Relaxed structures from a DFT study of these cases:
- an O vacancy with 2 N in place of 2 O beside it near the interface of amorphous Al2O3 on amorphous InGaZnO4
- an O vacancy near the interface of amorphous Al2O3 on amorphous InGaZnO4

They can include metastable forms and reference structures, such as a clean host or a free molecule. Learned potentials proposed many of the starting structures, and made any amorphous part.

A periodic cell (Al52Ga20In20N2O155Zn20, charge +2), relaxed in r2SCAN:
269
Lattice="11 0 0 0 11 0 0 0 25.6374" pbc="T T T"
O 0.272 9.918 0.217
Ga 8.277 3.723 0.329
O 7.561 9.482 0.262
O 5.548 7.146 0.389
In 2.556 3.93 0.479
Zn 6.951 0.269 0.708
Zn 3.585 0.536 0.67
Ga 5.668 5.311 1.023
O 8.889 5.334 1.053
In 3.513 7.491 1.104
O 1.358 7.725 1.135
In 9.415 9.102 1.067
O 5.955 3.275 1.167
In 10.91 6.131 1.177
O 3.818 5.359 1.321
O 3.13 2.209 1.625
O 9.113 2.652 1.607
O 3.342 9.807 1.573
O 0.436 0.957 1.733
Zn 0.009 2.878 1.656
Zn 1.464 9.681 1.828
O 0.914 4.477 2.18
O 5.809 0.324 2.347
O 8.779 10.635 2.437
O 9.64 7.533 2.518
Ga 5.803 2.156 2.569
O 6.358 5.634 2.801
Zn 8.397 5.84 2.926
Ga 10.356 0.318 3.074
O 4.3 7.705 3.073
Ga 2.848 2.038 3.421
Zn 8.859 2.901 3.502
O 0.386 9.739 3.473
In 4.259 9.896 3.471
O 1.06 6.721 3.695
O 7.164 2.118 3.821
O 4.591 2.717 3.878
Zn 4.971 4.737 3.92
Ga 10.741 7.985 3.946
Ga 1.343 4.882 3.969
O 2.899 0.375 4.134
In 7.351 10.953 4.125
O 9.331 4.595 4.216
O 1.638 3.018 4.345
Zn 2.87 7.136 4.277
In 6.006 7.354 4.327
O 10.119 1.5 4.465
O 6.001 9.421 4.462
O 3.203 5.208 4.578
O 7.916 6.939 4.963
Zn 1.586 10.219 5.016
O 2.946 8.86 5.108
O 8.775 10.095 5.423
Ga 5.693 2.47 5.497
O 6.137 4.283 5.497
Zn 0.149 2.958 5.649
O 10.663 8.146 5.742
O 6.547 0.932 5.941
O 0.85 4.911 5.899
In 8.249 5.037 5.912
O 5.027 6.838 6.15
In 9.763 0.571 6.439
In 2.805 4.084 6.404
O 4.143 2.38 6.626
In 8.677 8.283 6.556
Zn 0.267 6.545 6.703
O 0.814 10.774 6.715
In 3.834 8.326 6.926
O 9.735 2.649 7.016
Zn 2.739 0.928 7.134
O 1.514 2.55 7.185
O 9.377 6.324 7.332
Zn 5.617 5.388 7.372
O 4.09 10.405 7.381
O 1.717 7.675 7.593
O 7.404 4.46 7.741
O 6.995 8.838 7.695
In 6.26 10.846 7.652
Ga 0.788 9.29 7.848
O 8.371 0.461 8.069
O 3.963 4.53 8.14
In 8.051 2.594 8.44
O 10.055 9.03 8.489
Ga 4.355 2.692 8.613
O 6.049 1.923 8.693
In 0.224 3.099 8.745
Zn 8.488 5.591 8.957
O 4.153 8.271 9.012
O 3.287 1.155 9.152
O 5.92 6.034 9.322
O 1.879 9.75 9.348
Ga 3.835 10.15 9.362
In 6.285 8.114 9.506
O 10.909 1.209 9.552
O 9.413 3.911 9.57
Zn 2.217 7.589 9.564
O 5.71 10.385 9.787
In 9.329 10.961 9.838
Zn 1.59 0.543 10.055
O 1.589 3.94 10.07
Ga 9.965 7.924 10.06
Ga 4.539 5.243 10.242
O 8.31 7.101 10.19
O 0.448 6.931 10.361
O 4.422 3.378 10.457
Zn 6.135 1.266 10.552
O 8.124 1.587 10.569
O 3.121 6.418 10.825
O 9.954 9.476 11.101
Ga 2.755 3.033 11.238
In 9.089 3.145 11.554
In 1.123 5.377 11.627
O 6.064 8.195 11.645
O 3.582 9.396 11.564
O 2.15 1.367 11.698
Zn 7.18 6.337 11.798
O 5.262 5.744 12.036
Ga 4.343 7.428 11.956
Zn 5.506 10.013 12.218
O 5.462 0.955 12.286
O 10.885 3.622 12.343
O 8.091 4.753 12.41
O 2.681 4.192 12.666
Ga 10.24 9.528 12.92
Ga 2.477 9.218 13.038
O 10.483 0.362 13.186
Ga 1.197 1.138 13.2
O 0.744 8.502 13.423
Zn 4.359 4.664 13.457
O 7.966 2.177 13.649
O 3.533 7.785 13.584
O 8.789 8.751 13.603
Ga 6.107 1.843 13.727
O 0.455 5.76 13.663
O 5.941 3.665 13.99
Al 7.757 4.1 14.028
O 2.115 10.742 14.01
Al 0.117 4.055 14.087
O 6.189 10.144 14.216
O 0.894 2.426 14.415
Al 0.615 7.17 14.689
Ga 7.804 9.573 14.834
In 9.556 1.364 14.86
O 9.486 3.746 14.863
O 7.479 5.627 14.997
O 4.164 5.7 15.28
O 5.204 1.371 15.366
Al 3.833 7.587 15.392
O 3.695 9.525 15.549
Al 5.091 10.612 15.479
O 2.076 6.927 15.646
O 5.655 7.628 15.576
O 10.229 7.384 15.806
Al 2.148 10.428 15.798
O 3.101 3.453 15.869
Al 5.862 5.738 15.871
O 0.732 4.334 16.021
N 8.778 10.727 16.026
Al 2.517 5.16 16.078
Al 8.641 6.501 16.086
Al 1.495 2.564 16.16
O 2.342 1.033 16.391
Al 4.614 2.745 16.437
O 8.1 8.269 16.367
O 0.633 9.666 16.388
O 10.708 1.963 16.626
Al 9.865 9.12 16.561
Al 9.967 3.643 16.682
O 5.795 4.065 16.74
O 8.059 2.551 17.063
O 8.939 5.053 17.131
Al 6.466 8.083 17.079
O 5.682 10.059 17.153
O 6.776 6.285 17.402
Al 8.056 0.806 17.463
O 4.004 7.688 17.492
Al 7.355 4.106 17.586
O 2.779 10.203 17.837
O 2.555 5.283 17.871
O 4.327 1.934 17.987
O 1.614 2.636 18.14
Al 4.211 9.312 18.062
Al 1.097 9.59 18.167
N 6.446 10.99 18.238
Al 2.662 1.091 18.256
O 10.304 3.511 18.522
Al 2.82 6.881 18.532
O 10.185 9.089 18.451
Al 10.859 1.803 18.628
O 1.399 7.926 18.625
Al 1.244 4.327 18.712
O 0.85 0.235 18.837
O 9.281 0.78 18.758
O 6.674 8.321 18.796
O 0.147 5.708 18.897
Al 9.478 4.994 19.249
Al 7.228 6.636 19.162
O 7.545 4.62 19.298
O 8.973 6.789 19.264
Al 10.718 7.376 19.271
Al 5.1 1.435 19.518
Al 9.47 10.283 19.653
O 4.566 9.337 19.773
Al 6.387 9.776 19.867
O 3.4 0.79 19.984
O 3.513 6.709 20.155
O 5.976 2.791 20.412
O 1.897 4.25 20.411
O 6.012 6.274 20.387
O 0.423 1.936 20.46
O 8.046 9.9 20.478
Al 0.915 0.223 20.73
O 5.947 0.395 20.719
O 1.891 9.692 20.739
Al 6.177 4.54 20.79
O 9.781 4.717 20.979
O 0.062 7.45 21.008
Al 3.589 10.212 21.023
O 10.389 10.412 21.104
Al 2.951 5.431 21.207
Al 4.958 7.52 21.174
Al 1.27 2.999 21.513
O 6.218 8.755 21.568
O 4.39 4.505 21.701
Al 6.702 1.67 21.761
Al 1.588 8.161 21.789
Al 0.039 5.78 21.866
O 3.527 8.487 22.033
O 8.313 2.372 22.236
O 1.806 6.313 22.223
Al 7.643 9.598 22.168
O 7.179 4.828 22.303
Al 8.873 4.218 22.435
O 1.038 0.416 22.524
O 2.661 2.438 22.51
O 0.446 4.003 22.67
O 3.936 10.992 22.686
Al 4.155 3.259 22.909
Al 10.603 10.239 22.899
O 7.095 0.12 23.011
O 5.061 6.727 23.021
O 9.088 9.075 23.046
O 5.62 2.278 23.094
O 9.746 5.938 23.119
Al 2.498 0.834 23.297
O 0.752 8.851 23.285
Al 6.491 5.834 23.603
Al 4.114 8.102 23.651
Al 5.416 10.97 23.706
Al 9.242 7.453 23.803
Al 8.712 1.717 23.858
O 10.029 0.555 24.176
O 9.32 3.542 24.222
O 7.512 7.205 24.152
O 5.353 9.25 24.262
Al 0.094 3.939 24.363
O 4.069 3.461 24.66
O 2.811 8.023 24.772
O 2.177 0.512 24.954
Al 5.74 2.696 25.013
O 6.546 4.652 24.975
Al 1.02 8.382 25.024
O 5.23 0.864 25.245
O 7.517 1.994 25.168
O 0.979 5.169 25.226
Al 6.536 8.292 25.179
O 0.635 2.582 25.349
O 10.24 7.657 25.252
Al 0.471 0.747 25.499

A periodic cell (Al52Ga20In20N2O155Zn20, charge +2), relaxed in r2SCAN:
269
Lattice="11 0 0 0 11 0 0 0 25.6374" pbc="T T T"
O 0.266 9.94 0.203
O 7.564 9.528 0.261
Ga 8.202 3.739 0.383
O 5.528 7.174 0.373
In 2.533 3.961 0.502
Zn 6.882 0.305 0.621
Zn 3.645 0.54 0.683
Ga 5.657 5.351 1.037
O 8.863 5.351 1.037
In 3.488 7.516 1.128
O 1.33 7.736 1.124
In 9.411 9.125 1.12
O 6.036 3.297 1.16
In 10.89 6.139 1.162
O 3.81 5.388 1.327
O 3.345 9.767 1.518
O 3.133 2.235 1.58
O 9.066 2.633 1.592
O 0.447 0.96 1.724
Zn 10.961 2.87 1.668
Zn 1.478 9.695 1.825
O 5.581 0.381 2.089
O 0.879 4.477 2.161
Ga 5.807 2.129 2.543
O 9.689 7.518 2.524
O 8.846 10.541 2.605
O 6.367 5.669 2.795
Zn 8.407 5.844 2.922
Ga 10.436 0.306 3.12
O 4.362 7.753 3.077
Ga 2.892 2.026 3.378
In 4.377 9.939 3.384
Zn 8.816 2.842 3.507
O 0.47 9.727 3.506
O 1.163 6.728 3.68
O 7.13 1.963 3.829
O 4.622 2.712 3.852
Ga 1.351 4.872 3.948
Ga 10.822 7.96 3.944
O 2.941 0.339 4.033
Zn 5.008 4.744 3.95
O 9.266 4.563 4.168
O 1.676 2.992 4.297
Zn 2.961 7.148 4.339
In 6.096 7.429 4.293
O 6.166 9.516 4.344
O 10.06 1.518 4.408
In 7.642 10.968 4.455
O 3.219 5.2 4.551
O 7.981 6.981 4.971
Zn 1.698 10.204 5.033
O 3.099 8.881 5.163
O 6.192 4.221 5.449
Ga 5.758 2.4 5.48
Zn 0.103 2.746 5.57
O 10.74 8.066 5.736
O 0.79 4.801 5.828
O 8.975 10.165 5.82
In 8.243 5.041 5.882
O 6.688 0.959 6.144
O 5.138 6.843 6.097
In 2.772 3.951 6.273
O 4.173 2.282 6.547
Zn 0.293 6.441 6.658
In 8.774 8.24 6.659
O 1.022 10.643 6.8
In 4.016 8.342 6.951
O 1.475 2.434 7.061
O 9.739 2.476 7.085
In 9.978 0.351 7.184
Zn 2.797 0.881 7.239
Zn 5.623 5.373 7.346
O 9.397 6.259 7.317
O 1.861 7.494 7.556
O 4.132 10.395 7.626
O 7.412 4.414 7.7
O 6.994 8.805 7.741
O 3.94 4.537 7.928
Ga 0.964 9.099 7.854
In 6.314 10.851 7.881
In 8.042 2.555 8.44
O 10.221 8.885 8.43
Ga 4.413 2.804 8.471
O 8.352 0.373 8.568
O 6.038 1.927 8.704
In 0.253 3.072 8.651
Zn 8.437 5.595 8.935
O 4.265 8.072 9.028
O 3.154 1.59 9.188
O 10.876 1.046 9.285
O 6.041 5.931 9.328
Zn 2.326 7.173 9.434
O 1.965 9.675 9.363
O 9.464 3.94 9.479
In 6.423 7.998 9.562
Ga 3.861 9.829 9.566
Zn 1.607 0.48 9.877
O 1.589 3.948 9.951
O 5.629 10.409 9.964
Ga 10.063 7.946 10.076
O 8.408 7.084 10.208
O 4.615 3.401 10.408
O 0.538 6.889 10.389
In 9.343 0.288 10.515
Ga 4.837 5.227 10.502
Zn 5.971 1.554 10.625
O 7.993 1.887 10.763
Ga 2.841 2.89 10.907
O 3.259 6.301 10.859
O 9.845 9.411 11.207
O 2.064 1.326 11.528
In 9.065 3.497 11.469
In 1.246 5.269 11.605
O 3.558 9.347 11.553
O 6.054 8.216 11.658
Ga 4.366 7.412 12.022
Zn 5.505 10.083 12.083
O 5.362 5.795 12.238
Zn 7.503 6.725 12.19
O 5.375 0.999 12.329
O 10.886 3.562 12.318
O 2.744 3.967 12.466
O 8.035 4.851 12.544
O 10.254 0.518 12.651
Ga 0.975 1.224 12.924
Ga 2.321 9.184 12.934
Ga 9.999 9.402 13.096
O 8.511 8.067 13.267
Zn 4.283 4.557 13.402
O 0.614 8.422 13.393
O 3.335 7.713 13.521
O 0.577 5.63 13.637
Ga 6.032 1.772 13.816
O 1.804 10.749 13.799
O 7.856 2.128 13.939
O 5.847 3.603 14.031
Al 0.013 4.001 14.075
Al 7.664 4.036 14.084
O 6.197 10.076 14.141
O 0.666 2.291 14.382
Ga 7.694 9.115 14.52
Al 0.624 7.076 14.597
In 9.543 1.183 14.725
O 9.398 3.849 14.877
N 9.331 10.083 14.895
O 7.366 5.551 15.058
O 4.026 5.649 15.207
Al 3.71 7.565 15.322
O 3.532 9.522 15.325
O 5.088 1.256 15.395
O 5.565 7.54 15.45
Al 5.052 10.463 15.417
Al 2.027 10.444 15.538
O 1.994 6.886 15.67
O 10.207 7.255 15.679
O 2.978 3.38 15.778
Al 5.709 5.707 15.8
O 0.643 4.255 16.015
Al 2.435 5.104 16.032
Al 8.62 6.443 15.979
Al 1.367 2.502 16.097
O 2.187 0.96 16.336
O 8.031 8.19 16.26
Al 9.969 8.98 16.299
O 0.701 9.563 16.325
Al 4.51 2.713 16.364
O 10.494 1.904 16.601
Al 9.843 3.632 16.669
O 5.632 4.071 16.719
Al 6.355 8.099 16.968
O 5.598 9.8 16.953
O 8.878 5.106 17.16
O 7.865 2.729 17.313
O 6.605 6.247 17.425
O 3.95 7.694 17.433
Al 7.17 4.371 17.575
O 2.51 5.247 17.831
O 2.821 10.217 17.888
O 4.173 1.994 17.957
Al 4.254 9.315 18.026
O 1.513 2.598 18.07
Al 1.133 9.576 18.076
Al 2.584 1.038 18.176
O 10.151 9.092 18.31
Al 7.755 1.474 18.442
O 10.233 3.501 18.51
Al 2.78 6.871 18.459
Al 10.847 1.805 18.602
O 1.363 7.917 18.581
Al 1.181 4.315 18.654
O 6.666 8.358 18.706
O 0.803 0.207 18.79
O 0.097 5.708 18.843
O 9.268 0.812 18.871
N 6.304 0.496 19.06
Al 7.184 6.696 19.142
Al 9.422 5.026 19.207
O 8.931 6.825 19.239
Al 10.685 7.387 19.2
O 7.465 4.692 19.328
Al 4.88 1.639 19.535
Al 9.492 10.203 19.602
O 4.566 9.356 19.78
Al 6.374 9.657 19.881
O 3.343 0.82 20.022
O 3.465 6.736 20.102
O 0.415 1.934 20.426
O 5.929 2.852 20.438
O 1.855 4.24 20.354
O 5.977 6.359 20.388
O 8.057 9.803 20.422
O 6.166 0.464 20.623
Al 0.895 0.221 20.694
O 1.847 9.675 20.7
Al 6.14 4.63 20.803
O 9.739 4.752 20.942
O 0.016 7.478 20.947
Al 3.519 10.185 20.999
Al 2.888 5.451 21.13
O 10.367 10.416 21.079
Al 4.896 7.541 21.187
Al 1.235 3.011 21.491
O 6.185 8.791 21.563
O 4.337 4.565 21.658
Al 6.716 1.791 21.836
Al 10.989 5.819 21.813
Al 1.53 8.168 21.761
O 3.487 8.501 22.037
Al 7.636 9.629 22.138
O 8.338 2.429 22.24
O 1.753 6.324 22.163
O 7.16 4.886 22.299
Al 8.869 4.306 22.441
O 1.059 0.418 22.482
O 2.642 2.489 22.5
O 3.947 0.032 22.601
O 0.393 4.018 22.64
O 6.974 0.153 22.895
Al 4.108 3.36 22.918
Al 10.596 10.273 22.886
O 5.037 6.75 23.006
O 9.059 9.136 23.048
O 5.614 2.448 23.064
O 9.711 6 23.073
Al 2.506 0.871 23.27
O 0.711 8.854 23.265
Al 6.471 5.88 23.615
Al 4.077 8.096 23.664
Al 5.368 10.935 23.676
Al 9.222 7.506 23.801
Al 8.801 1.844 23.887
O 10.05 0.606 24.141
O 7.491 7.255 24.143
O 9.318 3.619 24.227
O 5.321 9.252 24.262
Al 0.101 3.96 24.355
O 4.044 3.534 24.664
O 2.771 8.013 24.761
O 2.205 0.531 24.927
Al 5.728 2.757 24.974
O 6.513 4.692 24.964
Al 0.991 8.395 25.023
O 5.195 0.928 25.118
O 7.51 2.016 25.108
O 0.976 5.199 25.203
Al 6.527 8.328 25.197
O 0.618 2.598 25.339
O 10.207 7.688 25.252
Al 0.506 0.762 25.503

A periodic cell (Al52Ga20In20N2O155Zn20, charge +3, net moment 1 μB), relaxed in r2SCAN:
269
Lattice="11 0 0 0 11 0 0 0 25.6374" pbc="T T T"
Ga 8.258 3.726 0.104
O 7.581 9.463 0.198
O 0.269 9.894 0.237
In 2.587 3.958 0.505
O 5.705 7.18 0.649
Zn 3.494 0.538 0.673
Zn 6.837 0.137 0.752
Ga 5.686 5.295 1.086
In 3.584 7.522 1.088
O 1.402 7.72 1.135
In 9.411 9.08 1.054
O 5.814 3.212 1.165
O 8.985 5.204 1.161
In 0.006 6.136 1.213
O 3.838 5.391 1.323
O 3.006 2.189 1.647
Zn 0.076 2.868 1.622
O 9.116 2.997 1.625
O 3.332 9.813 1.595
O 0.255 0.955 1.701
Zn 1.457 9.632 1.846
O 0.935 4.461 2.207
O 5.77 0.279 2.39
O 9.642 7.499 2.512
O 8.749 10.593 2.456
Ga 5.81 2.118 2.578
O 6.383 5.541 2.867
Zn 8.415 5.838 3.029
Ga 10.332 0.254 3.12
O 4.279 7.698 3.1
Ga 2.846 2.014 3.459
O 0.385 9.706 3.498
In 4.24 9.875 3.508
Zn 8.88 2.873 3.584
O 1.045 6.699 3.693
O 7.2 2.059 3.784
O 4.603 2.671 3.893
Zn 4.973 4.69 3.979
Ga 1.326 4.863 4.007
Ga 10.725 7.954 3.968
O 2.861 0.343 4.162
In 7.351 10.903 4.155
O 9.375 4.565 4.265
Zn 2.859 7.111 4.291
In 5.998 7.322 4.312
O 1.638 3.002 4.381
O 10.103 1.461 4.487
O 5.992 9.385 4.498
O 3.198 5.183 4.585
O 7.918 6.882 4.95
Zn 1.57 10.173 5.08
O 2.936 8.825 5.151
Ga 5.698 2.411 5.524
O 6.172 4.218 5.532
O 8.788 10.061 5.451
Zn 0.15 2.906 5.67
O 10.632 8.092 5.766
O 0.842 4.899 5.939
O 6.593 0.897 5.96
In 8.296 4.995 5.963
O 5.042 6.812 6.145
In 2.79 4.034 6.4
In 9.76 0.522 6.519
In 8.643 8.236 6.547
O 4.142 2.313 6.598
Zn 0.27 6.535 6.772
O 0.792 10.713 6.774
O 9.727 2.622 7.022
In 3.866 8.306 6.951
Zn 2.767 0.886 7.168
O 1.509 2.49 7.182
Zn 5.633 5.36 7.352
O 9.353 6.32 7.383
O 4.119 10.369 7.438
O 1.706 7.678 7.657
O 7.012 8.795 7.729
In 6.304 10.818 7.697
O 7.426 4.423 7.768
Ga 0.793 9.292 7.993
O 3.995 4.492 8.052
O 8.414 0.407 8.169
In 8.093 2.549 8.483
Ga 4.413 2.699 8.558
O 6.087 1.893 8.662
In 0.235 3.079 8.747
O 10.112 9.078 8.755
Zn 8.428 5.591 9.027
O 4.196 8.23 9.037
O 3.339 1.2 9.139
O 5.992 6.021 9.263
O 1.936 9.772 9.415
Ga 3.871 10.11 9.442
O 10.922 1.179 9.548
O 9.438 3.913 9.571
Zn 2.295 7.533 9.582
In 6.381 8.079 9.578
O 5.746 10.373 9.813
Zn 1.641 0.598 10.025
O 1.649 3.953 9.995
In 9.365 10.94 10.018
O 8.353 7.044 10.312
Ga 9.978 7.933 10.292
O 4.568 3.396 10.409
Ga 4.758 5.247 10.366
O 0.53 6.989 10.439
Zn 6.137 1.313 10.551
O 8.125 1.607 10.608
O 3.253 6.382 10.811
Ga 2.876 3.06 11.111
O 9.61 9.399 11.428
O 3.615 9.436 11.53
O 2.296 1.422 11.631
In 9.116 3.162 11.558
In 1.18 5.346 11.586
O 6.085 8.225 11.675
Ga 4.401 7.416 11.988
O 5.381 5.764 12.124
Zn 5.503 10.04 12.151
O 5.447 0.951 12.258
O 10.933 3.626 12.297
Zn 7.395 6.482 12.264
O 7.985 4.596 12.477
O 2.765 4.194 12.559
O 10.477 0.634 12.756
Ga 1.18 1.319 13.018
Ga 2.483 9.274 12.988
Ga 10.317 9.781 13.13
O 0.733 8.54 13.327
Zn 4.386 4.629 13.46
O 3.445 7.748 13.507
O 0.524 5.74 13.575
Ga 6.059 1.701 13.778
O 8.261 7.374 13.797
O 7.897 2.066 13.886
O 1.926 10.813 13.861
O 5.827 3.509 14.031
Al 7.647 3.947 14.097
Al 0.054 4.086 14.066
O 6.267 10.048 14.126
O 0.797 2.432 14.374
Ga 7.74 9.002 14.444
Al 0.676 7.178 14.537
In 9.607 1.222 14.752
O 9.424 3.871 14.807
N 9.339 10.054 14.773
O 7.282 5.368 15.166
O 4.07 5.693 15.205
Al 3.773 7.598 15.332
O 3.594 9.539 15.296
O 5.144 1.235 15.374
Al 5.131 10.45 15.413
Al 8.648 6.541 15.541
O 5.629 7.577 15.509
O 2.039 6.937 15.601
O 10.291 7.338 15.61
Al 2.11 10.483 15.623
O 3.04 3.435 15.777
O 0.677 4.343 15.949
Al 5.694 5.761 15.92
Al 2.447 5.147 15.992
Al 1.415 2.588 16.092
O 2.217 1.041 16.323
O 8.117 8.258 16.29
Al 9.946 8.984 16.271
O 0.672 9.652 16.283
Al 4.573 2.743 16.352
O 10.538 1.982 16.55
Al 9.827 3.738 16.629
O 5.647 4.108 16.8
O 8.954 5.3 17.044
Al 6.482 8.156 17.019
O 5.607 9.794 16.97
O 8.036 2.896 17.134
O 3.883 7.708 17.375
Al 7.281 4.533 17.462
O 6.569 6.335 17.502
O 2.459 5.288 17.78
O 2.803 10.245 17.777
O 4.245 1.969 17.914
Al 4.213 9.312 17.958
Al 1.081 9.649 18.026
O 1.543 2.655 18.052
Al 2.629 1.104 18.154
Al 7.855 1.547 18.161
O 10.117 9.167 18.301
Al 2.692 6.908 18.383
O 10.299 3.597 18.462
Al 10.902 1.872 18.599
O 1.332 8.014 18.575
N 6.448 0.527 18.662
Al 1.182 4.357 18.66
O 0.844 0.247 18.781
O 9.32 0.919 18.796
O 6.763 8.463 18.78
O 0.142 5.782 18.951
Al 9.45 5.082 19.234
Al 7.224 6.757 19.185
Al 10.686 7.471 19.239
O 7.532 4.746 19.276
O 8.967 6.881 19.376
Al 5.028 1.558 19.476
Al 9.466 10.321 19.574
O 4.567 9.347 19.719
Al 6.388 9.919 19.831
O 3.326 0.919 19.928
O 3.46 6.743 19.972
O 1.906 4.249 20.339
O 0.445 1.944 20.416
O 5.998 2.838 20.403
O 5.972 6.388 20.402
O 8.016 10.195 20.507
Al 0.968 0.22 20.679
Al 6.17 4.637 20.775
Al 4.859 7.754 20.793
O 2.066 9.777 20.828
O 5.619 0.402 20.921
O 9.771 4.681 20.949
O 0.13 7.51 20.972
O 10.468 10.309 20.988
Al 3.74 10.473 20.976
Al 2.967 5.47 21.078
Al 1.295 3.01 21.473
O 6.222 8.8 21.496
O 4.384 4.552 21.648
Al 6.57 1.736 21.769
Al 0.05 5.78 21.804
Al 1.686 8.196 21.771
O 3.611 8.276 22.023
O 1.815 6.306 22.13
Al 7.635 9.603 22.134
O 8.241 2.297 22.246
O 7.189 4.819 22.294
Al 8.872 4.149 22.403
O 0.973 0.465 22.495
O 2.679 2.443 22.494
O 0.469 4.008 22.637
Al 10.62 10.206 22.816
O 3.869 10.944 22.766
Al 4.126 3.35 22.924
O 9.805 5.997 23.045
O 9.092 9.055 22.958
O 7.096 0.103 23.102
O 5.591 2.353 23.13
Al 2.438 0.846 23.298
O 0.779 8.851 23.268
O 5.039 6.469 23.558
Al 4.146 7.929 23.648
Al 6.58 5.761 23.678
Al 5.357 10.846 23.744
Al 8.46 1.354 23.77
Al 9.291 7.463 23.77
O 9.945 0.44 24.133
O 9.301 3.683 24.168
O 7.592 7.15 24.195
O 5.371 9.14 24.246
Al 0.082 3.933 24.325
O 4.048 3.455 24.686
O 2.831 8.045 24.773
O 2.102 0.523 24.954
Al 5.679 2.618 25.042
Al 1.046 8.386 25.015
O 6.663 4.619 25.082
O 7.513 1.947 25.183
O 0.996 5.12 25.242
Al 6.558 8.206 25.186
O 5.192 0.793 25.252
O 0.501 2.539 25.311
O 10.263 7.632 25.253
Al 0.376 0.718 25.463
